Relaxed structures from a DFT study of Cl on C's site in B4C (Cm)

They can include metastable forms and reference structures, such as a clean host or a free molecule. Learned potentials proposed many of the starting structures, and made any amorphous part.

A periodic cell (B96C23Cl, charge -2, net moment 1 μB), relaxed in DD-RSH-CAM:
120
Lattice="-4.8622 0 8.8409 -8.7521 -5.594 -0.0004 8.7521 -5.594 0.0004" pbc="T T T"
B -4.388 -8.37 0.008
B 8.721 -5.608 0.006
B 0.921 -7.047 0.439
B 0.842 -9.761 0.52
B 5.219 -6.951 0.5
B -3.504 -6.945 0.546
B -3.507 -4.229 0.531
B 0.873 -4.168 0.498
B 5.224 -4.233 0.505
B 0.83 -1.468 0.538
B -2.022 -9.305 1.334
B -1.987 -7.514 1.326
B -6.422 -6.543 1.346
B -0.52 -6.548 1.315
B 2.412 -6.496 1.27
B -6.418 -4.713 1.325
B 2.386 -4.685 1.318
B -2.005 -3.687 1.33
B -2.028 -1.898 1.329
B -0.608 -10.29 1.423
B 3.798 -7.494 1.402
B -0.561 -4.71 1.364
B -4.966 -3.727 1.434
B 3.797 -3.689 1.427
B -0.618 -0.92 1.429
B -4.948 -7.464 1.46
B 1.035 -7.084 2.146
B 0.951 -4.202 2.248
B 0.871 -9.746 2.286
B 5.291 -6.968 2.255
B -3.401 -6.93 2.304
B -3.43 -4.236 2.283
B 5.304 -4.217 2.262
B 0.818 -1.526 2.327
B -7.078 -5.63 2.665
B 1.845 -5.624 2.722
B -2.556 -8.408 2.798
B 0.083 -5.699 2.755
B -2.576 -2.771 2.796
B -4.351 -8.371 2.903
B -8.815 -5.61 2.912
B -4.37 -2.806 2.889
C -3.062 -5.569 3.021
C 0.977 -8.387 3.065
C 5.423 -5.594 3.094
C 0.896 -2.904 3.17
B 4.076 -5.588 3.55
B -1.566 -5.41 3.617
B -0.359 -7.911 3.675
B -0.418 -3.375 3.912
Cl -5.765 -5.579 3.969
C -1.702 -8.459 4.125
C -0.433 -6.433 4.083
C 2.738 -5.593 4.067
C -1.742 -2.729 4.118
C -5.084 -8.423 4.399
B 1.849 -8.337 4.382
C -9.507 -5.591 4.405
B 6.27 -5.6 4.441
B 1.864 -2.846 4.407
C -5.092 -2.745 4.397
B -2.9 -5.507 4.564
B -1.62 -9.766 4.938
B -1.762 -7.036 4.879
B 2.785 -6.942 4.936
B 2.772 -4.24 4.943
B -1.682 -4.135 4.905
B -1.611 -1.431 4.944
B -5.922 -7.121 5.001
B -5.937 -4.038 5.003
B -0.001 -6.382 5.647
B -4.463 -9.319 5.773
B -4.429 -7.533 5.806
B -8.843 -6.484 5.757
B -8.851 -4.69 5.752
B -0.103 -4.528 5.769
B -7.434 -3.675 5.844
B -4.462 -3.635 5.841
B -4.461 -1.865 5.786
B -3.035 -10.288 5.874
B -7.402 -7.465 5.856
B 1.341 -7.444 5.878
B -3.068 -6.493 5.919
B 1.334 -3.659 5.911
B -3.03 -0.895 5.883
B -3.128 -4.63 5.957
B -1.489 -6.98 6.636
B -1.513 -9.754 6.694
B -5.879 -6.967 6.711
B 2.85 -6.948 6.696
B -5.91 -4.188 6.71
B 2.853 -4.218 6.701
B -1.523 -4.128 6.702
B -1.512 -1.409 6.7
B -0.643 -5.55 7.141
B -5.011 -8.409 7.222
B -9.387 -5.584 7.213
B -5.044 -2.761 7.238
B -6.798 -8.378 7.347
B -11.185 -5.592 7.341
B -2.419 -5.546 7.325
B -6.827 -2.774 7.331
C -1.335 -8.363 7.491
C -5.747 -5.578 7.488
C 2.982 -5.587 7.531
C -1.378 -2.752 7.55
B -2.69 -8.374 7.908
B -7.08 -5.588 8.023
B 1.617 -5.593 7.954
B -2.729 -2.824 7.968
C -4.02 -8.431 8.458
C -8.427 -5.59 8.498
C 0.284 -5.589 8.466
C -4.07 -2.797 8.491
C -7.529 -8.391 8.819
B -0.502 -8.397 8.825
C -11.92 -5.613 8.824
B -4.832 -5.6 8.781
C -3.095 -5.586 8.778
C -7.535 -2.78 8.812

A periodic cell (B96C23Cl, charge -3), relaxed in DD-RSH-CAM:
120
Lattice="-4.8622 0 8.8409 -8.7521 -5.594 -0.0004 8.7521 -5.594 0.0004" pbc="T T T"
B 0.908 -9.75 0.5
B 0.874 -7.03 0.529
B 5.262 -6.963 0.5
B 0.873 -4.156 0.531
B 5.265 -4.225 0.499
B 0.909 -1.439 0.498
B -3.506 -6.95 0.567
B -3.501 -4.24 0.565
B -0.544 -10.268 1.344
B -1.99 -9.278 1.336
B -6.338 -6.492 1.277
B -6.337 -4.7 1.277
B -1.99 -1.912 1.332
B -0.543 -0.921 1.347
B -4.95 -7.503 1.4
B -2.023 -7.471 1.383
B 3.805 -7.489 1.394
B -0.578 -6.504 1.437
B 2.374 -6.494 1.352
B -0.578 -4.682 1.436
B 2.373 -4.697 1.351
B -4.949 -3.685 1.402
B -2.023 -3.721 1.386
B 3.805 -3.7 1.396
B -7.763 -6.978 2.246
B 5.303 -6.976 2.234
B -7.766 -4.21 2.246
B 5.303 -4.211 2.232
B 0.939 -7.033 2.287
B -3.527 -6.929 2.343
B -3.525 -4.259 2.341
B 0.938 -4.154 2.289
B -6.718 -5.595 2.683
B -2.571 -8.384 2.794
B -8.864 -5.594 2.752
B 1.789 -5.593 2.807
B -2.571 -2.803 2.793
B -4.357 -8.414 2.895
B 0.003 -5.593 2.902
B -4.354 -2.775 2.895
C 5.259 -5.591 2.984
C 1.087 -8.418 3.121
C 1.086 -2.768 3.124
C -3.67 -5.593 3.213
B 3.962 -5.588 3.508
B -0.267 -8.446 3.601
B -0.267 -2.74 3.605
B -5.431 -5.595 3.91
C -9.872 -5.595 3.975
C -1.613 -8.379 4.072
C 2.695 -5.594 4.123
C -1.614 -2.81 4.072
B 6.162 -5.594 4.271
C -5.033 -8.448 4.409
B -2.619 -5.596 4.414
C -0.739 -5.592 4.375
C -5.031 -2.74 4.408
B -6.757 -8.389 4.452
B -6.756 -2.798 4.45
B -1.468 -9.835 4.855
B -5.73 -7.001 4.9
B -1.572 -7.007 4.919
Cl -7.725 -5.593 4.899
B -5.726 -4.186 4.897
B -1.576 -4.181 4.921
B -1.465 -1.353 4.852
B 2.847 -6.939 4.963
B 2.846 -4.248 4.964
B -2.964 -10.3 5.814
B -4.372 -9.342 5.78
B -4.353 -7.553 5.792
B -0.039 -6.483 5.752
B -0.04 -4.707 5.751
B -4.352 -3.637 5.793
B -4.369 -1.851 5.777
B -2.964 -0.888 5.817
B 1.437 -7.423 5.884
B -2.982 -6.514 5.881
B -2.983 -4.673 5.88
B 1.435 -3.761 5.888
B -7.266 -7.641 5.996
B -8.641 -6.695 5.976
B -8.643 -4.491 5.974
B -7.268 -3.545 5.995
B -10.189 -6.994 6.623
B -10.189 -4.194 6.625
B -5.771 -7.01 6.694
B -1.458 -7.016 6.675
B 2.964 -6.935 6.704
B 2.961 -4.254 6.705
B -5.768 -4.179 6.69
B -1.461 -4.171 6.678
B -4.916 -8.424 7.227
B -0.593 -5.593 7.203
B -4.915 -2.763 7.226
B -11.133 -5.593 7.268
B -9.309 -5.593 7.267
B -2.388 -5.595 7.338
B -6.684 -8.449 7.381
B -6.683 -2.743 7.38
C -1.317 -8.406 7.474
C -5.739 -5.594 7.493
C 3.072 -5.594 7.518
C -1.315 -2.779 7.472
B -7.126 -5.6 7.914
B -2.654 -8.415 7.963
B 1.721 -5.595 7.974
B -2.652 -2.773 7.961
C -3.977 -8.385 8.508
C 0.375 -5.594 8.477
C -3.977 -2.802 8.506
C -8.406 -5.596 8.58
C -11.86 -5.595 8.743
B -9.214 -8.38 8.812
C -7.478 -8.391 8.836
B -13.547 -5.596 8.788
B -4.887 -5.594 8.838
C -3.137 -5.592 8.828
B -9.212 -2.81 8.813
C -7.478 -2.797 8.833

A periodic cell (B96C23Cl, charge +1), relaxed in HSE06:
120
Lattice="-4.8622 0 8.8409 -8.7521 -5.594 -0.0004 8.7521 -5.594 0.0004" pbc="T T T"
B 0.844 -9.754 0.499
B 0.888 -7.046 0.482
B 5.217 -6.954 0.512
B -3.52 -6.947 0.527
B -3.514 -4.231 0.52
B 0.868 -4.169 0.51
B 5.222 -4.229 0.51
B 0.846 -1.442 0.506
B -2.025 -9.291 1.327
B -2.009 -7.495 1.33
B -6.399 -6.508 1.304
B 2.409 -6.505 1.289
B -6.4 -4.693 1.297
B 2.394 -4.695 1.317
B -2.009 -3.697 1.329
B -2.026 -1.895 1.325
B -0.605 -10.277 1.409
B -4.96 -7.467 1.432
B 3.798 -7.496 1.413
B -0.544 -6.527 1.396
B -0.558 -4.705 1.406
B -4.961 -3.716 1.432
B 3.795 -3.691 1.42
B -0.606 -0.908 1.412
B 0.899 -9.749 2.247
B 1.009 -7.055 2.202
B 0.892 -1.458 2.249
B 5.297 -6.966 2.259
B -3.445 -6.93 2.292
B -3.443 -4.234 2.268
B 0.951 -4.201 2.251
B 5.303 -4.211 2.259
B -7.048 -5.601 2.641
B 1.891 -5.618 2.726
B -2.576 -8.384 2.773
B 0.169 -5.688 2.844
B -2.581 -2.785 2.765
B -4.365 -8.375 2.895
B -8.791 -5.597 2.885
B -4.369 -2.81 2.899
C -3.134 -5.568 3.03
C 1.051 -8.397 3.082
C 5.442 -5.588 3.077
C 1.013 -2.821 3.09
B -0.305 -8.335 3.567
B 4.103 -5.596 3.553
B -0.335 -2.853 3.604
B -1.762 -5.492 3.777
Cl -5.79 -5.584 3.978
C -1.647 -8.375 4.083
C 2.766 -5.605 4.07
C -1.685 -2.803 4.095
C -0.397 -5.832 4.313
C -5.091 -8.428 4.395
B 1.894 -8.354 4.418
C -9.489 -5.589 4.385
B 6.292 -5.592 4.408
C -5.091 -2.759 4.416
B 1.887 -2.84 4.403
B -3.068 -5.41 4.597
B -1.595 -9.743 4.934
B -1.617 -6.983 4.907
B 2.792 -6.943 4.948
B 2.784 -4.255 4.931
B -1.589 -1.43 4.936
B -5.932 -7.122 5.006
B -1.836 -4.153 4.966
B -5.934 -4.063 5.03
B -8.834 -6.489 5.749
B -8.84 -4.693 5.75
B -0.117 -4.715 5.709
B -3.029 -10.284 5.845
B -4.465 -9.323 5.767
B -7.419 -7.494 5.846
B -4.443 -7.545 5.799
B -0.035 -6.5 5.751
B 1.317 -3.718 5.84
B -4.463 -1.875 5.79
B 1.354 -7.474 5.878
B -3.079 -6.501 5.922
B -7.425 -3.688 5.864
B -4.494 -3.645 5.887
B -3.025 -0.901 5.855
B -3.185 -4.653 6.048
B -1.514 -9.759 6.684
B -5.896 -6.981 6.715
B -1.518 -7.004 6.657
B 2.846 -6.951 6.707
B -5.924 -4.201 6.744
B -1.521 -4.172 6.652
B 2.838 -4.232 6.684
B -1.507 -1.421 6.682
B -5.03 -8.417 7.216
B -9.386 -5.59 7.202
B -0.651 -5.598 7.185
B -6.827 -8.404 7.323
B -11.181 -5.595 7.313
B -2.442 -5.586 7.35
B -6.83 -2.778 7.345
B -5.051 -2.759 7.259
C -1.365 -8.378 7.496
C -5.759 -5.599 7.518
C 2.972 -5.586 7.525
C -1.372 -2.801 7.495
B -2.714 -8.393 7.951
B -7.099 -5.599 8.029
B 1.623 -5.586 7.992
B -2.724 -2.809 7.965
C -4.053 -8.411 8.47
C -8.447 -5.589 8.493
C 0.282 -5.59 8.487
C -4.059 -2.795 8.501
C -7.536 -8.389 8.81
B -0.504 -8.397 8.829
C -11.915 -5.597 8.795
B -4.856 -5.605 8.824
C -3.115 -5.6 8.812
B 3.861 -5.596 8.827
C -7.538 -2.784 8.816
B -0.506 -2.791 8.829

A periodic cell (B96C23Cl, charge +1), relaxed in DD-RSH-CAM:
120
Lattice="-4.8622 0 8.8409 -8.7521 -5.594 -0.0004 8.7521 -5.594 0.0004" pbc="T T T"
B 0.843 -9.752 0.499
B 0.888 -7.048 0.482
B 5.217 -6.952 0.511
B -3.521 -6.945 0.527
B -3.515 -4.233 0.52
B 0.867 -4.167 0.509
B 5.221 -4.231 0.51
B 0.846 -1.443 0.506
B -2.025 -9.291 1.327
B -2.009 -7.494 1.329
B -6.399 -6.508 1.304
B 2.41 -6.505 1.288
B -6.4 -4.693 1.297
B 2.394 -4.695 1.317
B -2.009 -3.698 1.329
B -2.026 -1.895 1.325
B -0.606 -10.276 1.409
B -4.961 -7.466 1.431
B 3.797 -7.495 1.413
B -0.545 -6.528 1.396
B -0.559 -4.704 1.406
B -4.962 -3.717 1.432
B 3.794 -3.692 1.42
B -0.606 -0.908 1.412
B 0.9 -9.748 2.248
B 1.01 -7.056 2.202
B 5.298 -6.965 2.26
B -3.446 -6.929 2.294
B -3.443 -4.236 2.269
B 0.952 -4.2 2.252
B 5.304 -4.212 2.259
B 0.892 -1.459 2.25
B -7.048 -5.602 2.643
B 1.891 -5.618 2.727
B -2.576 -8.384 2.774
B 0.169 -5.689 2.846
B -2.581 -2.785 2.767
B -4.366 -8.375 2.897
B -8.792 -5.597 2.888
B -4.37 -2.81 2.902
C -3.134 -5.569 3.03
C 1.052 -8.396 3.082
C 5.443 -5.588 3.077
C 1.014 -2.822 3.09
B -0.304 -8.334 3.568
B 4.104 -5.596 3.554
B -0.334 -2.854 3.605
B -1.762 -5.491 3.775
Cl -5.787 -5.584 3.976
C -1.648 -8.375 4.082
C 2.766 -5.605 4.07
C -1.686 -2.802 4.095
C -0.398 -5.835 4.311
C -5.09 -8.428 4.393
B 1.894 -8.354 4.416
C -9.489 -5.588 4.384
B 6.292 -5.592 4.407
C -5.091 -2.759 4.415
B 1.887 -2.839 4.402
B -3.071 -5.408 4.595
B -1.595 -9.741 4.934
B -1.619 -6.985 4.907
B 2.792 -6.942 4.948
B 2.783 -4.256 4.93
B -1.59 -1.431 4.935
B -5.932 -7.12 5.005
B -1.837 -4.152 4.965
B -5.934 -4.065 5.029
B -8.834 -6.489 5.749
B -0.035 -6.501 5.749
B -8.84 -4.693 5.749
B -0.116 -4.713 5.709
B -3.03 -10.283 5.845
B -4.465 -9.323 5.767
B -7.42 -7.492 5.845
B -4.442 -7.545 5.798
B 1.317 -3.718 5.84
B -4.462 -1.875 5.79
B 1.353 -7.474 5.877
B -3.079 -6.501 5.922
B -7.426 -3.69 5.863
B -4.493 -3.646 5.888
B -3.026 -0.902 5.855
B -3.185 -4.652 6.05
B -1.513 -9.758 6.684
B -5.895 -6.979 6.715
B -1.516 -7.005 6.658
B 2.846 -6.95 6.708
B -5.923 -4.202 6.745
B -1.52 -4.171 6.653
B 2.839 -4.233 6.685
B -1.507 -1.422 6.683
B -5.03 -8.417 7.217
B -9.386 -5.589 7.203
B -0.651 -5.598 7.186
B -6.827 -8.403 7.325
B -11.181 -5.595 7.315
B -6.831 -2.778 7.347
B -5.052 -2.759 7.261
B -2.442 -5.586 7.352
C -1.364 -8.378 7.496
C -5.758 -5.599 7.518
C 2.973 -5.585 7.526
C -1.371 -2.801 7.495
B -2.714 -8.394 7.951
B -7.098 -5.599 8.029
B 1.624 -5.586 7.992
B -2.724 -2.809 7.964
C -4.053 -8.411 8.469
C -8.447 -5.589 8.493
C 0.282 -5.59 8.486
C -4.06 -2.795 8.5
C -7.537 -8.389 8.809
B -0.504 -8.397 8.828
C -11.915 -5.597 8.794
B -4.856 -5.605 8.823
C -3.115 -5.6 8.811
B 3.861 -5.596 8.826
C -7.539 -2.784 8.814
B -0.506 -2.791 8.828

A periodic cell (B96C23Cl, charge +2, atomic moments summing to 0.7 μB), relaxed in r2SCAN:
120
Lattice="-4.8622 0 8.8409 -8.7521 -5.594 -0.0004 8.7521 -5.594 0.0004" pbc="T T T"
B 0.838 -9.751 0.5
B 0.87 -7.04 0.502
B 5.214 -6.955 0.518
B -3.526 -6.949 0.522
B -3.525 -4.236 0.517
B 0.866 -4.157 0.508
B 5.219 -4.234 0.517
B 0.84 -1.441 0.502
B -2.027 -9.295 1.332
B -2.018 -7.499 1.328
B -6.399 -6.505 1.298
B 2.385 -6.503 1.319
B -6.4 -4.691 1.294
B 2.384 -4.693 1.322
B -2.019 -3.693 1.325
B -2.028 -1.896 1.328
B -0.61 -10.277 1.409
B -4.971 -7.47 1.429
B 3.786 -7.493 1.422
B -0.571 -6.52 1.402
B -0.574 -4.677 1.402
B -4.971 -3.715 1.431
B 3.788 -3.695 1.424
B -0.611 -0.909 1.413
B 0.897 -9.744 2.243
B 0.959 -7.031 2.238
B 0.949 -4.173 2.248
B 0.895 -1.45 2.245
B -3.463 -6.954 2.279
B 5.295 -6.968 2.265
B -3.46 -4.228 2.267
B 5.297 -4.217 2.265
B -7.053 -5.597 2.634
B -2.583 -8.391 2.775
B 1.861 -5.598 2.752
B -2.583 -2.793 2.77
B -4.373 -8.381 2.898
B -8.792 -5.595 2.882
B 0.106 -5.613 2.853
B -4.373 -2.809 2.897
C -3.189 -5.585 3.022
C 1.046 -8.392 3.088
C 5.436 -5.593 3.084
C 1.037 -2.805 3.088
B -0.305 -8.392 3.565
B -1.775 -5.578 3.636
B 4.098 -5.593 3.557
B -0.311 -2.806 3.574
Cl -5.808 -5.588 3.972
C -1.643 -8.373 4.079
C 2.76 -5.596 4.072
C -1.652 -2.817 4.08
C -5.084 -8.427 4.399
B 1.894 -8.356 4.415
C -0.469 -5.655 4.39
C -9.482 -5.595 4.38
B 6.295 -5.597 4.407
C -5.084 -2.761 4.402
B 1.893 -2.836 4.41
B -3.101 -5.523 4.558
B -1.588 -9.747 4.936
B -1.625 -7.003 4.919
B 2.793 -6.938 4.943
B 2.792 -4.253 4.94
B -1.688 -4.183 4.929
B -1.585 -1.443 4.937
B -5.931 -7.12 5.013
B -5.93 -4.069 5.019
B -3.023 -10.285 5.843
B -4.452 -9.323 5.775
B -4.444 -7.543 5.808
B -8.827 -6.494 5.752
B -0.051 -6.502 5.78
B -8.829 -4.697 5.75
B -0.072 -4.693 5.773
B -4.457 -3.651 5.827
B -4.45 -1.871 5.777
B -3.022 -0.903 5.849
B -7.415 -7.492 5.853
B 1.353 -7.475 5.865
B -3.077 -6.516 5.94
B -7.416 -3.693 5.86
B 1.342 -3.711 5.86
B -3.1 -4.666 5.982
B -1.509 -9.763 6.682
B -5.893 -6.98 6.721
B -1.516 -7.014 6.669
B 2.855 -6.955 6.699
B -5.899 -4.207 6.728
B -1.513 -4.172 6.672
B 2.852 -4.231 6.694
B -1.505 -1.423 6.682
B -5.023 -8.414 7.227
B -9.383 -5.592 7.202
B -0.636 -5.594 7.205
B -5.026 -2.769 7.236
B -6.819 -8.402 7.331
B -11.18 -5.594 7.309
B -6.818 -2.785 7.337
B -2.44 -5.596 7.351
C -1.378 -8.384 7.498
C -5.758 -5.595 7.514
C 2.975 -5.592 7.521
C -1.375 -2.801 7.498
B -2.719 -8.404 7.978
B -7.101 -5.596 8.014
B 1.634 -5.591 8.005
B -2.716 -2.783 7.984
C -4.057 -8.399 8.487
C -8.444 -5.593 8.493
C 0.293 -5.592 8.499
C -4.056 -2.794 8.493
C -7.535 -8.393 8.81
B -0.512 -8.396 8.829
C -11.916 -5.595 8.787
B -4.871 -5.599 8.829
C -3.132 -5.596 8.815
B 3.858 -5.597 8.825
C -7.537 -2.79 8.809
B -0.507 -2.795 8.83
